Relaxed point defects in Tl2Ca3Cl8 (R-3m)

Each is one defect in a periodic cell, named by the atoms that it adds and removes. Nearby atoms may have rearranged, and its site needn't be the most stable one. Unless it was free, the lattice is the bulk crystal's, which may come from another functional.

Cl in place of one Ca atom (Ca11Cl33Tl8, charge +2, atomic moments summing to 0.8 μB), loosely relaxed in r2SCAN:
52
Lattice="-8.197 -4.7326 7.3192 0 9.4651 7.3192 -8.197 4.7326 -7.3192" pbc="T T T"
Tl -8.177 4.587 -3.941
Cl -9.878 5.839 -1.614
Cl -4.069 2.288 -1.455
Cl -5.898 5.816 -1.549
Cl -8.035 9.479 -1.464
Cl -8.196 2.487 -1.418
Cl -12.231 2.657 -1.388
Ca -8.05 7.083 -0.094
Ca -10.219 3.653 0.006
Ca -6.085 3.375 0.066
Ca -2.067 3.416 0.062
Ca -6.124 10.523 0.208
Cl -14.212 0.229 0.502
Cl -8.062 4.783 1.37
Cl -12.294 4.995 1.355
Cl -10.069 8.291 1.399
Cl -5.985 1.102 1.525
Cl -2.118 1.133 1.52
Cl -4.085 4.434 1.567
Cl -6.279 8.238 1.579
Cl -8.219 11.521 1.57
Cl -14.107 2.115 2.491
Cl -10.494 2.12 2.503
Tl -12.148 7.224 2.817
Tl -8.22 -0.079 3.322
Tl -3.997 7.013 3.387
Tl -4.075 2.208 3.926
Tl -8.201 9.388 4.017
Tl -12.244 2.239 4.313
Cl -10.69 7.651 5.032
Cl -12.37 4.525 5.422
Cl -6.442 1.065 5.693
Cl -5.912 8.143 5.723
Cl -8.209 -2.181 5.797
Cl -10.386 1.121 5.817
Cl -8.08 4.618 5.767
Cl -4.032 4.8 5.766
Cl -2.106 8.186 5.753
Cl -14.461 8.467 6.199
Ca -10.185 5.84 7.075
Ca -6.073 5.885 7.213
Ca -2 5.904 7.203
Ca -6.129 -1.155 7.264
Ca -8.182 2.351 7.286
Ca -4.043 9.372 7.304
Cl -12.144 6.754 8.601
Cl -8.204 6.954 8.574
Cl -8.241 0.021 8.692
Cl -10.095 3.624 8.674
Cl -4.04 6.986 8.711
Cl -6.237 3.616 8.91
Tl -8.435 4.935 11.037

Cl in place of one Ca atom (Ca11Cl33Tl8, charge -2, atomic moments summing to 0.8 μB), loosely relaxed in r2SCAN:
52
Lattice="-8.197 -4.7326 7.3192 0 9.4651 7.3192 -8.197 4.7326 -7.3192" pbc="T T T"
Tl -8.303 4.783 -3.835
Cl -12.292 2.595 -1.387
Cl -8.19 2.608 -1.363
Cl -4.11 2.595 -1.381
Cl -10.286 5.825 -1.412
Cl -6.493 5.951 -1.422
Cl -8.355 9.353 -1.393
Ca -4.117 0.186 -0.026
Ca -14.294 3.496 0.128
Ca -10.31 3.518 0.141
Ca -6.187 3.728 0.102
Ca -8.489 7.129 0.103
Cl -8.13 11.83 1.327
Cl -6.605 8.364 1.54
Cl -10.353 8.589 1.518
Cl -5.974 1.416 1.571
Cl -2.246 1.408 1.563
Cl -8.265 4.82 1.557
Cl -4.102 4.756 1.558
Cl -14.481 1.444 1.808
Cl -10.127 1.464 1.819
Cl -12.316 4.674 1.789
Tl -4.114 7.669 3.208
Tl -8.118 0.036 3.468
Tl -12.312 2.105 3.81
Tl -8.333 9.613 3.802
Tl -4.105 2.534 3.991
Tl -12.332 6.963 3.959
Cl -9.759 7.006 4.634
Cl -14.889 7.126 4.71
Cl -4.104 5.163 5.688
Cl -12.341 4.601 5.765
Cl -6.044 8.415 5.792
Cl -2.189 8.425 5.788
Cl -8.221 -2.138 5.948
Cl -6.123 1.076 5.896
Cl -9.913 1.202 5.882
Cl -8.028 4.602 5.916
Cl -12.284 7.92 6.723
Ca -6.155 6.062 7.243
Ca -2.053 6.074 7.236
Ca -10.386 5.919 7.265
Ca -14.231 5.955 7.298
Ca -10.223 -1.014 7.415
Ca -7.917 2.378 7.411
Cl -8.303 7.088 8.608
Cl -4.107 7.281 8.701
Cl -9.84 3.594 8.809
Cl -8.139 0.072 8.867
Cl -6.074 3.843 8.858
Cl -12.293 5.889 9.329
Tl -8.168 4.913 11.087

Cl in place of one Tl atom (Ca12Cl33Tl7, charge +2), loosely relaxed in r2SCAN:
52
Lattice="-8.197 -4.7326 7.3192 0 9.4651 7.3192 -8.197 4.7326 -7.3192" pbc="T T T"
Cl -7.738 6.041 -3.846
Cl -9.203 6.037 -2.284
Cl -8.238 2.073 -1.666
Cl -4.167 2.445 -1.627
Cl -12.384 2.216 -1.488
Cl -8.22 9.564 -1.1
Cl -5.851 6.209 -0.85
Ca -10.285 3.17 -0.053
Ca -6.08 3.618 -0.094
Ca -8.09 7.171 0.18
Ca -10.331 10.774 0.212
Ca -6.117 10.657 0.263
Cl -8.356 4.626 1.145
Cl -2.308 1.147 1.312
Cl -12.174 4.549 1.287
Cl -6.1 1.329 1.369
Cl -10.516 1.067 1.545
Cl -14.327 1.282 1.546
Cl -4.039 4.39 1.563
Cl -9.921 8.436 2.014
Cl -6.485 8.487 2.068
Cl -8.247 11.414 2.173
Tl -8.162 -0.068 3.421
Tl -12.505 6.923 3.369
Tl -3.928 6.899 3.384
Tl -4.035 2.161 3.653
Tl -12.391 2.362 4.046
Tl -8.279 9.491 3.974
Cl -6.433 8.323 5.484
Cl -10.163 8.35 5.509
Cl -8.153 -2.246 5.732
Cl -10.132 1.042 5.722
Cl -6.292 1.103 5.738
Cl -8.222 4.682 5.761
Cl -2.265 8.147 5.812
Cl -3.992 4.828 5.949
Cl -12.384 4.928 5.915
Cl -14.312 8.082 5.94
Ca -4.237 9.547 7.119
Ca -10.223 -1.274 7.232
Ca -8.235 2.307 7.239
Ca -6.198 5.807 7.235
Ca -6.184 -1.138 7.261
Ca -10.197 5.861 7.251
Ca -12.429 9.395 7.329
Cl -8.223 -0.022 8.714
Cl -8.193 6.896 8.733
Cl -4.339 7.241 8.656
Cl -10.127 3.609 8.765
Cl -6.333 3.584 8.782
Cl -12.153 7.105 8.767
Tl -8.234 4.701 11.172

Cl in place of one Tl atom (Ca12Cl33Tl7, charge -2), relaxed in r2SCAN:
52
Lattice="-8.197 -4.7326 7.3192 0 9.4651 7.3192 -8.197 4.7326 -7.3192" pbc="T T T"
Cl -8.17 6.566 -2.935
Cl -12.151 2.444 -1.457
Cl -4.318 2.446 -1.483
Cl -8.205 9.665 -1.517
Cl -8.238 2.659 -1.163
Cl -10.672 5.997 -0.56
Cl -5.731 5.981 -0.549
Ca -8.195 7.109 -0.2
Ca -10.298 3.535 0.363
Ca -6.163 3.522 0.354
Cl -14.369 1.027 1.096
Cl -2.077 1.05 1.078
Cl -8.188 11.908 1.339
Cl -10.552 1.143 1.627
Cl -5.916 1.115 1.588
Cl -9.974 8.631 1.556
Cl -6.426 8.62 1.553
Cl -8.221 4.813 1.7
Cl -3.868 4.235 1.773
Cl -12.599 4.251 1.77
Tl -12.158 6.992 3.195
Tl -4.232 6.988 3.184
Tl -8.216 -0.01 3.366
Tl -8.199 9.894 3.77
Tl -13.381 1.978 3.893
Tl -2.934 2.052 3.894
Cl -14.062 8.186 5.52
Cl -2.34 8.2 5.521
Cl -8.238 -2.233 5.591
Cl -6.101 8.127 5.636
Cl -6.276 1.022 5.715
Cl -10.161 1.055 5.706
Cl -12.351 4.875 5.707
Cl -4.022 4.88 5.708
Cl -10.308 8.159 5.661
Cl -8.199 4.638 5.751
Ca -6.128 5.834 7.15
Ca -12.235 9.461 7.148
Ca -4.2 9.462 7.127
Ca -10.29 -1.264 7.172
Ca -6.191 -1.289 7.196
Ca -8.21 2.251 7.191
Ca -10.258 5.855 7.153
Ca -14.361 6.036 7.229
Ca -2.027 6.056 7.237
Cl -12.225 7.111 8.636
Cl -4.175 7.118 8.626
Cl -8.24 -0.095 8.654
Cl -10.107 3.583 8.708
Cl -6.291 3.563 8.701
Cl -8.19 6.847 8.687
Tl -8.197 4.669 11.1

Cl in place of one Tl atom (Ca12Cl33Tl7, charge +1, atomic moments summing to 0.8 μB), loosely relaxed in r2SCAN:
52
Lattice="-8.197 -4.7326 7.3192 0 9.4651 7.3192 -8.197 4.7326 -7.3192" pbc="T T T"
Cl -7.756 6.037 -3.87
Cl -9.222 6.049 -2.314
Cl -8.207 2.312 -1.572
Cl -4.174 2.396 -1.58
Cl -12.349 2.242 -1.447
Cl -8.193 9.526 -1.238
Cl -5.882 6.107 -0.934
Ca -2.059 3.465 -0.076
Ca -6.136 3.564 -0.071
Ca -10.261 3.202 0.027
Ca -8.059 7.186 0.155
Ca -10.297 10.695 0.154
Ca -6.173 10.681 0.209
Cl -8.346 4.682 1.247
Cl -2.305 1.169 1.338
Cl -12.203 4.565 1.318
Cl -6.075 1.28 1.421
Cl -14.307 1.281 1.541
Cl -10.508 1.071 1.587
Cl -4.07 4.401 1.561
Cl -10.02 8.374 1.759
Cl -6.389 8.482 1.92
Cl -8.251 11.54 1.894
Tl -8.17 -0.084 3.421
Tl -3.973 6.932 3.435
Tl -12.444 6.988 3.399
Tl -4.036 2.201 3.663
Tl -8.25 9.54 3.95
Tl -12.404 2.367 4.063
Cl -6.195 8.195 5.606
Cl -10.128 1.046 5.736
Cl -10.355 8.245 5.682
Cl -8.17 -2.246 5.755
Cl -6.303 1.101 5.751
Cl -8.241 4.7 5.793
Cl -2.23 8.137 5.814
Cl -4.032 4.815 5.894
Cl -12.397 4.918 5.906
Cl -14.304 8.125 5.901
Ca -6.184 5.852 7.235
Ca -4.209 9.479 7.166
Ca -6.181 -1.148 7.271
Ca -8.237 2.327 7.253
Ca -10.241 5.889 7.276
Ca -12.375 9.364 7.318
Cl -8.234 -0.021 8.709
Cl -4.26 7.166 8.702
Cl -10.131 3.607 8.774
Cl -6.337 3.601 8.781
Cl -8.201 6.888 8.764
Cl -12.226 7.083 8.802
Tl -8.241 4.69 11.168

Cl in place of one Tl atom (Ca12Cl33Tl7, charge -1, atomic moments summing to 0.8 μB), relaxed in r2SCAN:
52
Lattice="-8.197 -4.7326 7.3192 0 9.4651 7.3192 -8.197 4.7326 -7.3192" pbc="T T T"
Cl -7.956 6.793 -3.111
Cl -12.257 2.383 -1.528
Cl -8.24 9.711 -1.472
Cl -4.326 2.313 -1.399
Cl -8.262 2.564 -1.272
Cl -10.637 6.052 -1.125
Cl -5.788 5.842 -0.798
Ca -2.148 3.445 -0.184
Ca -8.143 7.135 -0.238
Ca -10.358 3.587 0.086
Ca -6.252 3.464 0.285
Cl -14.304 1.114 1.239
Cl -2.164 1.134 1.378
Cl -8.346 4.872 1.478
Cl -9.994 8.448 1.48
Cl -6.373 8.496 1.49
Cl -8.194 11.809 1.489
Cl -10.552 1.305 1.579
Cl -12.537 4.441 1.559
Cl -6.011 1.147 1.652
Cl -3.909 4.242 1.824
Tl -8.294 -0.064 3.346
Tl -12.219 7.041 3.304
Tl -4.175 7.087 3.347
Tl -2.29 2.655 3.735
Tl -12.882 2.189 3.813
Tl -8.201 9.695 3.812
Cl -8.308 -2.307 5.641
Cl -14.116 8.195 5.639
Cl -10.245 1.028 5.707
Cl -6.405 0.983 5.69
Cl -3.947 4.847 5.691
Cl -12.373 4.881 5.745
Cl -6.075 8.079 5.739
Cl -10.336 8.158 5.729
Cl -8.238 4.614 5.763
Cl -2.318 8.255 5.75
Ca -6.238 -1.301 7.174
Ca -8.282 2.234 7.189
Ca -6.134 5.734 7.172
Ca -10.264 5.849 7.206
Ca -12.258 9.467 7.207
Ca -14.366 6.034 7.316
Ca -4.254 9.395 7.323
Ca -2.036 6.025 7.358
Cl -8.331 -0.14 8.649
Cl -6.33 3.469 8.703
Cl -10.148 3.556 8.731
Cl -8.166 6.776 8.721
Cl -4.219 7.005 8.722
Cl -12.223 7.116 8.694
Tl -8.212 4.6 11.115

Ca in place of one Cl atom (Ca13Cl31Tl8, charge +1), loosely relaxed in r2SCAN:
52
Lattice="-8.197 -4.7326 7.3192 0 9.4651 7.3192 -8.197 4.7326 -7.3192" pbc="T T T"
Tl -8.184 4.705 -3.971
Cl -10.138 5.704 -1.564
Cl -6.33 5.765 -1.609
Cl -8.257 9.498 -1.608
Cl -12.312 2.377 -1.366
Cl -8.219 2.364 -1.363
Cl -4.107 2.411 -1.324
Ca -8.224 7.099 -0.203
Ca -12.315 0.049 0.121
Ca -4.078 0.039 0.063
Ca -10.296 3.535 0.13
Ca -6.143 3.664 0.05
Ca -8.316 0.069 0.188
Ca -2.072 3.578 0.198
Cl -10.138 8.382 1.331
Cl -6.351 8.395 1.34
Cl -8.222 11.688 1.328
Cl -8.221 4.838 1.432
Cl -6.155 1.241 1.521
Cl -14.249 1.271 1.56
Cl -12.322 4.593 1.572
Cl -2.281 1.265 1.666
Cl -4.167 4.552 1.684
Tl -4.228 7.175 3.312
Tl -12.257 7.102 3.352
Tl -8.249 9.497 3.425
Tl -11.896 2.119 3.511
Tl -8.637 0.261 3.622
Tl -4.199 2.325 4.11
Cl -12.249 4.964 5.712
Cl -4.213 4.989 5.734
Cl -2.326 8.258 5.734
Cl -14.112 8.285 5.751
Cl -10.262 8.303 5.947
Cl -8.286 -2.208 6.003
Cl -6.325 1.186 6.006
Cl -8.235 4.729 5.998
Cl -6.241 8.34 5.986
Cl -10.191 1.155 6.063
Ca -14.356 5.931 7.113
Ca -2.089 5.942 7.159
Ca -6.19 -1.157 7.39
Ca -10.341 5.859 7.371
Ca -6.165 5.886 7.382
Ca -8.23 2.381 7.515
Cl -12.401 7.068 8.748
Cl -4.081 7.094 8.731
Cl -8.246 7.083 8.838
Cl -8.199 0.009 8.93
Cl -10.123 3.704 9.005
Cl -6.333 3.719 8.987
Tl -8.211 4.844 11.429

Ca in place of one Cl atom (Ca13Cl31Tl8, charge +3), relaxed in r2SCAN:
52
Lattice="-8.197 -4.7326 7.3192 0 9.4651 7.3192 -8.197 4.7326 -7.3192" pbc="T T T"
Tl -8.213 4.605 -4.032
Cl -10.071 5.989 -1.763
Cl -8.151 9.436 -1.665
Cl -6.314 5.699 -1.624
Cl -4.108 2.378 -1.33
Cl -8.418 2.345 -1.22
Cl -12.356 2.4 -1.216
Ca -8.141 7.129 -0.2
Ca -10.404 3.962 -0.141
Ca -6.175 3.589 0.047
Ca -2.099 3.558 0.228
Ca -14.412 3.586 0.356
Cl -10.071 8.365 1.303
Cl -8.18 11.636 1.302
Cl -6.174 1.104 1.391
Cl -8.301 4.813 1.359
Cl -6.277 8.355 1.366
Cl -4.226 4.521 1.638
Cl -14.123 1.236 1.722
Cl -2.247 1.25 1.672
Cl -12.232 4.51 1.723
Tl -4.114 7.108 3.314
Tl -12.195 7.173 3.285
Tl -8.223 9.48 3.35
Tl -8.123 -0.043 4.038
Tl -4.277 2.348 3.966
Tl -12.266 2.346 4.192
Cl -14.322 8.091 5.555
Cl -4.12 4.878 5.678
Cl -12.192 4.982 5.693
Cl -2.187 8.228 5.679
Cl -6.018 8.206 5.822
Cl -10.098 1.096 6.01
Cl -8.212 4.733 5.987
Cl -8.183 -2.194 6.085
Cl -6.29 1.083 6.086
Cl -10.34 8.482 6.098
Ca -14.343 5.848 7.118
Ca -2.017 5.897 7.066
Ca -8.007 9.354 7.145
Ca -12.734 9.393 7.177
Ca -6.046 5.784 7.324
Ca -3.934 9.441 7.325
Ca -10.295 5.917 7.363
Ca -8.231 2.404 7.547
Cl -4.006 7.044 8.672
Cl -12.418 7.145 8.675
Cl -8.142 7.159 8.71
Cl -8.287 0.051 9.011
Cl -6.307 3.686 8.99
Cl -10.128 3.764 8.957
Tl -8.27 4.896 11.285

Ca in place of one Cl atom (Ca13Cl31Tl8, charge -1, atomic moments summing to 0.7 μB), relaxed in r2SCAN:
52
Lattice="-8.197 -4.7326 7.3192 0 9.4651 7.3192 -8.197 4.7326 -7.3192" pbc="T T T"
Tl -7.991 4.659 -3.894
Cl -8.142 9.47 -1.638
Cl -10.02 5.653 -1.536
Cl -8.166 2.297 -1.392
Cl -12.292 2.425 -1.379
Cl -6.277 5.602 -1.385
Cl -4.168 2.414 -1.284
Ca -8.142 7.085 -0.191
Ca -12.243 0.099 0.15
Ca -2.133 3.6 0.225
Ca -8.234 0.055 0.307
Ca -10.28 3.516 0.274
Ca -6.277 3.475 0.29
Cl -14.516 1.156 1.199
Cl -10.084 8.368 1.311
Cl -8.194 11.658 1.314
Cl -6.272 8.434 1.352
Cl -5.873 0.95 1.488
Cl -12.438 4.573 1.55
Cl -8.212 5.026 1.55
Cl -2.129 1.172 1.581
Cl -4.262 4.276 1.91
Tl -9.219 1.668 2.721
Tl -4.096 7.06 3.154
Tl -12.2 6.989 3.311
Tl -11.954 1.408 3.543
Tl -8.207 9.472 3.494
Tl -4.196 2.022 4.106
Cl -2.175 8.156 5.605
Cl -12.194 4.939 5.748
Cl -4.131 4.885 5.672
Cl -13.988 8.251 5.698
Cl -8.403 -1.963 5.845
Cl -6.152 8.271 5.912
Cl -6.382 1.213 6.012
Cl -8.225 4.729 5.967
Cl -10.171 8.294 5.97
Cl -10.637 1.355 6.679
Ca -2.02 5.876 7.094
Ca -14.282 5.963 7.11
Ca -3.916 9.442 7.244
Ca -6.251 -1.148 7.31
Ca -6.105 5.817 7.307
Ca -10.278 5.889 7.379
Ca -8.312 2.364 7.481
Cl -3.988 7.029 8.634
Cl -8.114 7.023 8.782
Cl -12.364 7.067 8.751
Cl -6.294 3.669 8.94
Cl -8.202 -0.015 8.956
Cl -9.983 3.872 9.147
Tl -8.035 5.022 11.425

Ca in place of one Cl atom (Ca13Cl31Tl8, charge -3, atomic moments summing to 0.5 μB), loosely relaxed in r2SCAN:
52
Lattice="-8.197 -4.7326 7.3192 0 9.4651 7.3192 -8.197 4.7326 -7.3192" pbc="T T T"
Tl -8.196 4.733 -3.791
Cl -12.287 2.355 -1.573
Cl -4.111 2.354 -1.572
Cl -10.094 5.832 -1.456
Cl -6.299 5.833 -1.453
Cl -8.199 9.456 -1.528
Cl -8.197 2.568 -1.42
Ca -10.262 3.564 0.038
Ca -6.134 3.565 0.044
Ca -8.197 7.091 0.032
Cl -10.481 1.138 1.282
Cl -5.92 1.135 1.282
Cl -14.369 1.176 1.27
Cl -2.028 1.172 1.268
Cl -12.484 4.556 1.263
Cl -3.908 4.554 1.267
Cl -10.174 8.462 1.332
Cl -6.225 8.47 1.332
Cl -8.203 11.779 1.376
Tl -8.201 1.487 3.388
Ca -8.212 4.829 3.406
Tl -11.416 6.501 3.364
Tl -5.01 6.49 3.357
Tl -11.569 2.789 3.758
Tl -4.829 2.786 3.758
Tl -8.199 8.617 3.797
Cl -8.198 -2.084 5.497
Cl -14.15 8.116 5.618
Cl -2.257 8.108 5.614
Cl -10.071 1.184 6.013
Cl -6.332 1.185 6.013
Cl -10.363 8.095 6.01
Cl -6.039 8.093 6.012
Cl -12.216 4.857 6.057
Cl -4.192 4.856 6.057
Cl -8.2 4.727 6.179
Ca -10.181 -1.288 7.127
Ca -6.216 -1.285 7.128
Ca -14.393 5.984 7.233
Ca -2.01 5.978 7.232
Ca -3.994 9.449 7.174
Ca -12.406 9.451 7.174
Ca -8.202 2.261 7.645
Ca -10.324 5.95 7.661
Ca -6.08 5.95 7.665
Cl -8.199 -0.231 8.771
Cl -12.466 7.201 8.825
Cl -3.935 7.199 8.825
Cl -10.139 3.596 9.001
Cl -6.268 3.596 9.003
Cl -8.204 6.966 9.011
Tl -8.204 4.698 11.26

Ca in place of one Cl atom (Ca13Cl31Tl8, charge +2, atomic moments summing to 0.2 μB), relaxed in r2SCAN:
52
Lattice="-8.197 -4.7326 7.3192 0 9.4651 7.3192 -8.197 4.7326 -7.3192" pbc="T T T"
Tl -8.215 4.648 -3.991
Cl -10.12 5.79 -1.623
Cl -6.287 5.777 -1.639
Cl -8.234 9.486 -1.633
Cl -12.312 2.375 -1.299
Cl -8.267 2.354 -1.309
Cl -4.101 2.405 -1.327
Ca -8.198 7.115 -0.214
Ca -12.456 -0.011 0.036
Ca -10.318 3.692 0.038
Ca -6.137 3.657 0.031
Ca -8.239 0.026 0.133
Ca -4.043 0.02 0.059
Ca -14.404 3.584 0.13
Ca -2.081 3.57 0.222
Cl -10.112 8.368 1.32
Cl -6.321 8.38 1.326
Cl -8.201 11.672 1.32
Cl -8.23 4.829 1.401
Cl -6.175 1.222 1.492
Cl -14.216 1.278 1.613
Cl -12.314 4.568 1.617
Cl -2.264 1.26 1.67
Cl -4.186 4.557 1.667
Tl -12.231 7.154 3.328
Tl -4.214 7.17 3.332
Tl -8.227 9.483 3.406
Tl -8.48 0.168 3.833
Tl -12.146 2.274 3.876
Tl -4.212 2.365 4.055
Cl -12.241 4.919 5.681
Cl -4.199 4.969 5.723
Cl -14.172 8.232 5.694
Cl -2.301 8.255 5.724
Cl -8.275 -2.125 5.94
Cl -6.388 1.133 5.942
Cl -8.226 4.72 5.991
Cl -10.27 8.35 6.01
Cl -6.215 8.324 5.986
Cl -10.197 1.159 6.073
Ca -14.358 5.905 7.103
Ca -2.078 5.935 7.143
Ca -10.331 5.854 7.35
Ca -6.134 5.863 7.378
Ca -8.224 2.389 7.541
Cl -12.395 7.078 8.718
Cl -4.071 7.086 8.737
Cl -8.242 7.106 8.811
Cl -8.212 0.013 8.953
Cl -10.133 3.715 8.986
Cl -6.317 3.703 8.99
Tl -8.249 4.837 11.374

Ca in place of one Cl atom (Ca13Cl31Tl8, charge -2, atomic moments summing to 0.4 μB), relaxed in r2SCAN:
52
Lattice="-8.197 -4.7326 7.3192 0 9.4651 7.3192 -8.197 4.7326 -7.3192" pbc="T T T"
Tl -8.189 4.766 -4.031
Cl -12.313 2.336 -1.652
Cl -8.138 2.518 -1.676
Cl -6.238 5.836 -1.683
Cl -4.005 2.299 -1.646
Cl -10.006 5.797 -1.581
Cl -8.213 9.507 -1.575
Ca -6.067 3.541 -0.258
Ca -10.207 3.466 -0.224
Ca -8.092 7.112 -0.191
Cl -10.39 1.166 1.203
Cl -12.253 4.61 1.164
Cl -4.045 4.642 1.185
Cl -14.268 1.265 1.264
Cl -5.962 1.307 1.295
Cl -2.122 1.26 1.296
Cl -10.043 8.277 1.312
Cl -6.183 8.385 1.252
Cl -8.223 11.689 1.392
Tl -8.244 0.995 3.457
Ca -8.321 4.716 3.49
Tl -5.366 6.309 3.539
Tl -11.517 6.56 3.493
Tl -11.548 2.836 3.696
Tl -4.644 2.826 3.755
Tl -8.108 8.702 3.772
Cl -8.173 -1.937 5.56
Cl -14.118 8.115 5.62
Cl -2.396 8.01 5.662
Cl -10.076 1.293 6.031
Cl -6.321 1.324 6.026
Cl -10.297 8.08 5.997
Cl -12.188 4.86 6.065
Cl -8.181 4.761 6.235
Cl -4.292 4.761 6.233
Cl -6.173 8.094 6.181
Ca -10.197 -1.186 7.168
Ca -6.148 -1.17 7.159
Ca -14.381 5.971 7.227
Ca -12.362 9.447 7.152
Ca -4.056 9.43 7.229
Ca -2.069 5.888 7.29
Ca -8.212 2.323 7.733
Ca -10.327 5.952 7.717
Ca -6.117 5.958 7.841
Cl -8.173 -0.191 8.812
Cl -12.48 7.23 8.828
Cl -3.924 7.203 8.918
Cl -10.149 3.633 9.103
Cl -6.345 3.626 9.197
Cl -8.264 6.969 9.158
Tl -8.321 4.734 11.436

Ca in place of one Cl atom (Ca13Cl31Tl8, charge -4, atomic moments summing to 0.3 μB), loosely relaxed in r2SCAN:
52
Lattice="-8.197 -4.7326 7.3192 0 9.4651 7.3192 -8.197 4.7326 -7.3192" pbc="T T T"
Tl -8.199 4.747 -3.681
Cl -12.268 2.371 -1.562
Cl -4.128 2.37 -1.564
Cl -8.2 9.429 -1.534
Cl -8.198 2.571 -1.38
Cl -6.33 5.814 -1.35
Cl -10.061 5.811 -1.345
Ca -10.224 3.547 0.178
Ca -6.172 3.552 0.176
Ca -8.195 7.079 0.197
Cl -14.39 1.163 1.239
Cl -2.006 1.161 1.237
Cl -10.514 1.07 1.293
Cl -5.886 1.074 1.292
Cl -12.51 4.565 1.274
Cl -3.883 4.562 1.276
Cl -10.213 8.544 1.316
Cl -6.184 8.551 1.317
Cl -8.202 11.87 1.274
Tl -8.201 1.381 3.293
Tl -11.18 6.433 3.33
Tl -5.247 6.418 3.323
Ca -8.209 4.747 3.412
Tl -11.583 2.785 3.726
Tl -4.823 2.788 3.726
Tl -8.2 8.628 3.752
Cl -8.197 -2.094 5.515
Cl -14.128 8.136 5.546
Cl -2.276 8.132 5.543
Cl -10.062 1.198 6.013
Cl -6.337 1.201 6.016
Cl -12.202 4.878 6.033
Cl -4.205 4.874 6.037
Cl -10.34 8.102 6.026
Cl -6.064 8.1 6.03
Cl -8.2 4.729 6.192
Ca -10.191 -1.276 7.124
Ca -6.205 -1.274 7.126
Ca -12.412 9.455 7.14
Ca -3.989 9.453 7.14
Ca -14.4 6.006 7.165
Ca -2.005 6.003 7.166
Ca -8.202 2.263 7.644
Ca -10.336 5.955 7.653
Ca -6.068 5.953 7.659
Cl -8.2 -0.234 8.776
Cl -12.492 7.212 8.796
Cl -3.911 7.209 8.799
Cl -10.139 3.603 9.007
Cl -6.268 3.601 9.013
Cl -8.204 6.96 9.01
Tl -8.205 4.725 11.241

Tl in place of one Cl atom (Ca12Cl31Tl9, charge +2), loosely relaxed in r2SCAN:
52
Lattice="-8.197 -4.7326 7.3192 0 9.4651 7.3192 -8.197 4.7326 -7.3192" pbc="T T T"
Tl -8.115 4.767 -4.049
Cl -10.058 6.046 -1.738
Cl -8.168 2.646 -1.555
Cl -6.284 5.923 -1.562
Cl -8.292 9.519 -1.543
Cl -4.046 2.413 -1.383
Cl -12.179 2.297 -1.336
Ca -10.233 3.878 -0.262
Ca -8.211 7.202 -0.09
Ca -6.245 10.606 -0.09
Ca -6.077 3.692 -0.016
Ca -4.101 0.048 0.071
Ca -1.987 3.517 0.126
Ca -14.257 3.498 0.215
Tl -8.494 0.17 0.326
Cl -8.244 4.815 1.341
Cl -10.159 8.396 1.424
Cl -8.252 11.695 1.424
Cl -4.052 4.67 1.515
Cl -6.358 8.401 1.486
Cl -13.96 1.172 1.598
Cl -2.232 1.268 1.63
Cl -5.995 1.411 1.565
Cl -12.093 4.401 1.598
Tl -12.286 7.007 3.268
Tl -4.201 7.157 3.394
Tl -8.3 9.523 3.617
Tl -7.946 -0.146 3.898
Tl -4.174 2.539 3.927
Tl -12.192 2.305 4.142
Cl -14.365 8.051 5.581
Cl -12.37 4.844 5.757
Cl -4.212 4.99 5.785
Cl -10.476 8.115 5.764
Cl -2.331 8.25 5.785
Cl -9.948 1.01 5.852
Cl -8.212 4.662 5.936
Cl -8.065 -2.286 5.993
Cl -6.151 1.027 5.994
Cl -6.277 8.356 6.055
Ca -12.576 9.287 7.057
Ca -2.133 5.963 7.249
Ca -10.336 5.782 7.303
Ca -8.139 2.327 7.445
Ca -6.191 5.892 7.39
Cl -12.392 7.096 8.662
Cl -10.169 3.538 8.834
Cl -4.142 7.123 8.796
Cl -8.125 -0.042 8.901
Cl -6.314 3.664 8.95
Cl -8.319 6.85 8.885
Tl -8.386 4.709 11.247

Tl in place of one Cl atom (Ca12Cl31Tl9, charge +4), loosely relaxed in r2SCAN:
52
Lattice="-8.197 -4.7326 7.3192 0 9.4651 7.3192 -8.197 4.7326 -7.3192" pbc="T T T"
Tl -8.223 4.584 -4.076
Cl -10.097 5.909 -1.751
Cl -8.163 9.439 -1.737
Cl -6.353 5.671 -1.64
Cl -4.119 2.39 -1.288
Cl -12.307 2.373 -1.189
Cl -8.372 2.155 -1.112
Ca -8.172 7.146 -0.247
Ca -10.404 3.923 -0.051
Ca -6.143 3.632 0.078
Ca -14.406 3.574 0.339
Ca -2.082 3.578 0.268
Cl -10.113 8.391 1.226
Cl -8.205 11.696 1.196
Cl -6.308 8.388 1.302
Cl -6.216 0.998 1.421
Cl -8.272 4.832 1.351
Cl -14.144 1.236 1.734
Cl -2.256 1.26 1.698
Cl -4.213 4.508 1.694
Cl -12.261 4.509 1.753
Tl -4.191 7.146 3.22
Tl -12.158 7.184 3.245
Tl -8.281 9.555 3.244
Tl -4.288 2.309 4.024
Tl -8.22 0.025 4.1
Tl -12.278 2.335 4.208
Cl -14.252 8.153 5.539
Cl -4.136 4.914 5.588
Cl -2.235 8.23 5.574
Cl -12.184 5.009 5.663
Cl -6.116 8.257 5.778
Cl -8.212 4.726 6.037
Cl -8.206 -2.18 6.087
Cl -10.144 1.129 6.088
Cl -6.305 1.091 6.1
Cl -10.143 8.518 6.183
Ca -14.368 5.871 7.046
Ca -2.012 5.903 6.979
Tl -7.925 9.3 7.21
Ca -12.689 9.404 7.246
Ca -6.007 5.704 7.313
Ca -3.853 9.455 7.301
Ca -10.318 5.854 7.38
Ca -8.231 2.371 7.598
Cl -4.014 7.056 8.59
Cl -12.415 7.106 8.651
Cl -8.087 7.246 8.746
Cl -8.256 0.024 9.038
Cl -6.31 3.683 9.026
Cl -10.111 3.752 9.01
Tl -8.246 4.923 11.338
